Relaxed structures: P63/mmc PtSb(10-11) on Immm K2PtS2(011)

3 cells of PtSb(10-11) on 4 of K2PtS2(011), with [11-2-3] along [100]; the film is strained by +4.7% and −2.1% in the plane and −1.8% along its normal. The learned potential PET-MAD placed the film on the substrate, for up to three pairs of terminations. DFT then relaxed up to 6 Å on each side of the interface, with the rest of the substrate held and the rest of the film rigid, and the same atoms of each slab alone.

The interface (32 K, 40 Pt, 32 S and 24 Sb atoms), relaxed in r2SCAN+rVV10:
128
Lattice="7.2203 0 0 -3.6101 11.6803 0 0 0 46.08" pbc="T T F"
K -0.001 1.288 6.811
K 3.609 1.288 6.811
K -1.806 7.128 6.811
K 1.804 7.128 6.811
S 1.801 3.858 7.177
S 5.412 3.858 7.177
S -0.004 9.698 7.177
S 3.606 9.698 7.177
Pt -0.005 4.74 8.422
Pt 3.605 4.74 8.422
Pt -1.81 10.58 8.422
Pt 1.8 10.58 8.422
S 1.801 5.673 9.647
S 5.411 5.673 9.647
S -0.004 11.513 9.647
S 3.606 11.513 9.647
K 1.804 2.476 10.179
K 5.414 2.476 10.179
K -0.001 8.316 10.179
K 3.609 8.316 10.179
K 0 5.433 12.299
K 3.61 5.433 12.299
K -1.805 11.274 12.299
K 1.805 11.274 12.299
S 0 2.225 12.805
S 3.61 2.225 12.805
S -1.805 8.065 12.805
S 1.805 8.065 12.805
Pt 1.805 3.152 14.029
Pt 5.415 3.152 14.029
Pt 0 8.993 14.029
Pt 3.61 8.993 14.029
S 0 4.08 15.252
S 3.61 4.08 15.252
S -1.805 9.92 15.252
S 1.805 9.92 15.252
K 0 0.871 15.758
K 3.61 0.871 15.758
K -1.805 6.712 15.758
K 1.805 6.712 15.758
K 1.805 3.857 17.923
K 5.415 3.857 17.923
K 0 9.697 17.923
K 3.61 9.697 17.923
S 1.805 0.648 18.429
S 5.415 0.648 18.429
S 0 6.489 18.429
S 3.61 6.489 18.429
Pt 0 1.576 19.652
Pt 3.61 1.576 19.652
Pt -1.805 7.416 19.652
Pt 1.805 7.416 19.652
S 1.805 2.504 20.876
S 5.415 2.504 20.876
S 0 8.344 20.876
S 3.61 8.344 20.876
K 0 5.135 21.382
K 3.61 5.135 21.382
K -1.805 10.975 21.382
K 1.805 10.975 21.382
K 3.602 2.216 23.53
K -0.011 2.256 23.541
K -1.823 8.074 23.522
K 1.819 8.093 23.524
S 1.756 4.897 23.997
S 5.377 4.876 24.034
S 0.027 10.722 24.029
S 3.653 10.779 24.018
Pt -0.053 5.786 25.276
Pt 3.568 5.775 25.264
Pt -1.768 11.628 25.305
Pt 1.839 11.627 25.286
S 0.034 0.869 26.497
S -1.876 6.617 26.517
S 1.765 6.704 26.477
S 3.673 0.74 26.618
K -0.206 9.102 26.711
K 1.867 3.443 26.827
K 5.325 3.428 26.978
K 3.531 9.405 26.991
Pt 0.565 11.347 28.74
Pt 1.693 7.295 28.77
Sb 0.154 2.686 29.676
Sb -0.706 6.667 29.804
Sb -1.762 10.599 29.837
Pt 2.552 3.401 29.995
Pt 4.188 8.241 30.095
Pt 6.635 0.161 30.161
Pt 5.27 4.237 30.258
Sb 1.638 9.46 30.251
Sb 3.095 5.836 30.404
Sb 4.32 1.64 30.453
Pt 1.723 1.005 31.64
Pt 0.491 4.84 31.654
Pt -0.762 8.753 31.677
Sb 6.562 0.259 32.828
Sb 4.053 8.103 32.819
Sb 5.345 4.198 32.889
Pt 1.682 9.507 32.981
Pt 4.138 1.605 33.129
Pt 2.842 5.69 33.099
Sb 0.403 6.975 33.331
Sb 1.67 3.11 33.373
Sb -0.777 10.884 33.353
Pt 6.372 2.38 34.586
Pt 5.169 6.273 34.586
Pt 3.965 10.167 34.586
Sb 3.865 1.648 35.852
Sb 2.662 5.541 35.852
Sb 1.458 9.435 35.852
Pt 1.431 3.055 36.112
Pt 0.227 6.949 36.112
Pt -0.976 10.842 36.112
Sb 0.213 0.566 36.29
Sb -0.99 4.46 36.29
Sb -2.194 8.353 36.29
Pt 3.751 3.734 37.581
Pt 2.548 7.627 37.581
Pt 1.345 11.521 37.581
Pt 0.171 0.574 38.846
Sb 1.241 3.029 38.845
Pt -1.033 4.468 38.846
Sb 0.038 6.923 38.845
Pt -2.236 8.361 38.846
Sb -1.166 10.816 38.845
Sb 5.066 1.993 39.326
Sb 3.862 5.887 39.326
Sb 2.659 9.78 39.326

The strained slab of P63/mmc PtSb(10-11) alone (24 Pt and 24 Sb atoms), relaxed in r2SCAN+rVV10:
48
Lattice="7.2203 0 0 -3.6101 11.6803 0 0 0 24" pbc="T T F"
Pt 2.845 3.402 6.921
Pt 1.642 7.295 6.921
Pt 0.439 11.189 6.921
Sb 0.447 2.739 7.473
Sb -0.757 6.633 7.473
Sb -1.96 10.526 7.473
Pt 6.592 0.283 7.861
Pt 5.388 4.177 7.861
Pt 4.185 8.07 7.861
Sb 4.276 1.712 8.147
Sb 3.072 5.605 8.147
Sb 1.869 9.498 8.147
Pt 1.591 0.937 9.411
Pt 0.388 4.83 9.411
Pt -0.815 8.724 9.411
Sb 6.443 0.243 10.551
Sb 5.239 4.136 10.551
Sb 4.036 8.03 10.551
Pt 4.023 1.667 10.802
Pt 2.819 5.561 10.802
Pt 1.616 9.454 10.802
Sb 1.582 3.072 11.079
Sb 0.379 6.965 11.079
Sb -0.825 10.859 11.079
Pt 6.3 2.333 12.299
Pt 5.096 6.226 12.299
Pt 3.893 10.12 12.299
Sb 3.793 1.601 13.564
Sb 2.589 5.494 13.564
Sb 1.386 9.388 13.564
Pt 1.359 3.008 13.824
Pt 0.155 6.902 13.824
Pt -1.048 10.795 13.824
Sb 0.141 0.519 14.002
Sb -1.062 4.413 14.002
Sb -2.266 8.306 14.002
Pt 3.679 3.687 15.293
Pt 2.476 7.58 15.293
Pt 1.272 11.474 15.293
Pt 0.098 0.527 16.558
Sb 1.169 2.982 16.557
Pt -1.105 4.421 16.558
Sb -0.035 6.876 16.557
Pt -2.308 8.314 16.558
Sb -1.238 10.769 16.557
Sb 4.993 1.946 17.038
Sb 3.79 5.84 17.038
Sb 2.587 9.733 17.038

The interface (32 K, 40 Pt, 32 S and 24 Sb atoms), relaxed in r2SCAN+rVV10:
128
Lattice="7.2203 0 0 -3.6101 11.6803 0 0 0 46.08" pbc="T T F"
K -0.001 1.288 6.606
K 3.609 1.288 6.606
K -1.806 7.128 6.606
K 1.804 7.128 6.606
S 1.801 3.858 6.972
S 5.412 3.858 6.972
S -0.004 9.698 6.972
S 3.606 9.698 6.972
Pt -0.005 4.74 8.217
Pt 3.605 4.74 8.217
Pt -1.81 10.58 8.217
Pt 1.8 10.58 8.217
S 1.801 5.673 9.442
S 5.411 5.673 9.442
S -0.004 11.513 9.442
S 3.606 11.513 9.442
K 1.804 2.476 9.975
K 5.414 2.476 9.975
K -0.001 8.316 9.975
K 3.609 8.316 9.975
K 0 5.433 12.094
K 3.61 5.433 12.094
K -1.805 11.274 12.094
K 1.805 11.274 12.094
S 0 2.225 12.6
S 3.61 2.225 12.6
S -1.805 8.065 12.6
S 1.805 8.065 12.6
Pt 1.805 3.152 13.824
Pt 5.415 3.152 13.824
Pt 0 8.993 13.824
Pt 3.61 8.993 13.824
S 0 4.08 15.047
S 3.61 4.08 15.047
S -1.805 9.92 15.047
S 1.805 9.92 15.047
K 0 0.871 15.553
K 3.61 0.871 15.553
K -1.805 6.712 15.553
K 1.805 6.712 15.553
K 1.805 3.857 17.718
K 5.415 3.857 17.718
K 0 9.697 17.718
K 3.61 9.697 17.718
S 1.805 0.648 18.224
S 5.415 0.648 18.224
S 0 6.489 18.224
S 3.61 6.489 18.224
Pt 0 1.576 19.447
Pt 3.61 1.576 19.447
Pt -1.805 7.416 19.447
Pt 1.805 7.416 19.447
S 1.805 2.504 20.671
S 5.415 2.504 20.671
S 0 8.344 20.671
S 3.61 8.344 20.671
K 0 5.135 21.177
K 3.61 5.135 21.177
K -1.805 10.975 21.177
K 1.805 10.975 21.177
K 0 2.273 23.311
K 3.601 2.26 23.33
K -1.803 8.092 23.334
K 1.801 8.082 23.322
S 1.804 4.893 23.845
S 5.41 4.903 23.828
S 0.002 10.736 23.845
S 3.592 10.758 23.817
Pt -0.007 5.816 25.072
Pt 3.61 5.823 25.072
Pt -1.81 11.664 25.056
Pt 1.794 11.671 25.08
S 0.007 0.929 26.25
S 3.579 0.865 26.31
S -1.804 6.712 26.304
S 1.802 6.728 26.29
K 3.632 9.289 26.649
K 5.312 3.43 26.666
K 1.732 3.523 26.805
K 0.13 9.329 26.754
Sb 0.634 0.855 29.37
Sb -0.42 4.857 29.5
Sb -1.691 8.738 29.575
Sb 2.137 7.669 29.829
Sb 0.901 11.659 29.766
Pt 5.647 2.375 29.93
Sb 3.386 3.826 29.89
Pt 4.423 6.274 29.909
Pt 3.103 10.15 29.893
Pt 0.893 3.142 31.181
Pt -0.291 7.008 31.199
Pt -1.569 10.898 31.224
Sb 5.719 2.442 32.505
Sb 4.479 6.335 32.478
Sb 3.274 10.232 32.482
Pt 0.904 11.65 32.506
Pt 3.305 3.855 32.594
Pt 2.105 7.74 32.572
Sb 2.093 1.369 32.879
Sb 0.905 5.257 32.902
Sb -0.305 9.168 32.889
Pt 6.751 0.629 34.232
Pt 5.581 4.54 34.206
Pt 4.375 8.437 34.206
Sb 3.11 3.829 35.388
Sb 1.907 7.723 35.388
Sb 0.704 11.616 35.388
Pt 1.897 1.344 35.663
Pt 0.693 5.238 35.663
Pt -0.51 9.131 35.663
Sb -0.557 2.74 35.88
Sb -1.76 6.633 35.88
Sb -2.964 10.527 35.88
Pt 4.247 2.046 37.08
Pt 3.044 5.939 37.08
Pt 1.841 9.832 37.08
Sb 1.543 1.245 38.3
Sb 0.34 5.139 38.3
Sb -0.864 9.032 38.3
Pt -0.76 2.669 38.585
Pt -1.964 6.562 38.585
Pt -3.167 10.456 38.585
Sb 5.416 0.227 39.015
Sb 4.212 4.12 39.015
Sb 3.009 8.014 39.015
Pt 1.806 3.454 39.506
Pt 0.602 7.347 39.506
Pt -0.601 11.241 39.506

The strained slab of P63/mmc PtSb(10-11) alone (24 Pt and 24 Sb atoms), relaxed in r2SCAN+rVV10:
48
Lattice="7.2203 0 0 -3.6101 11.6803 0 0 0 24" pbc="T T F"
Sb 0.652 0.906 6.987
Sb -0.551 4.8 6.987
Sb -1.754 8.694 6.987
Sb 3.28 3.807 7.364
Sb 2.077 7.7 7.364
Sb 0.873 11.593 7.363
Pt 5.532 2.356 7.469
Pt 4.329 6.25 7.469
Pt 3.125 10.144 7.468
Pt 0.826 3.097 8.683
Pt -0.376 6.99 8.682
Pt -1.581 10.883 8.684
Sb 5.616 2.411 10.018
Sb 4.413 6.304 10.018
Sb 3.209 10.198 10.017
Pt 3.225 3.825 10.091
Pt 2.021 7.718 10.091
Pt 0.818 11.612 10.09
Sb 2.017 1.34 10.396
Sb 0.814 5.234 10.396
Sb -0.39 9.127 10.396
Pt 6.69 0.601 11.738
Pt 5.489 4.495 11.737
Pt 4.285 8.389 11.737
Sb 3.009 3.783 12.908
Sb 1.806 7.676 12.908
Sb 0.603 11.57 12.908
Pt 1.795 1.297 13.183
Pt 0.592 5.191 13.183
Pt -0.611 9.084 13.183
Sb -0.658 2.693 13.4
Sb -1.861 6.587 13.4
Sb -3.065 10.48 13.4
Pt 4.146 1.999 14.6
Pt 2.943 5.892 14.6
Pt 1.739 9.786 14.6
Sb 1.442 1.198 15.82
Sb 0.239 5.092 15.82
Sb -0.965 8.985 15.82
Pt 6.359 2.622 16.105
Pt 5.156 6.516 16.105
Pt 3.952 10.409 16.105
Sb 5.314 0.18 16.536
Sb 4.111 4.074 16.536
Sb 2.908 7.967 16.536
Pt 1.705 3.407 17.026
Pt 0.501 7.301 17.026
Pt -0.702 11.194 17.026
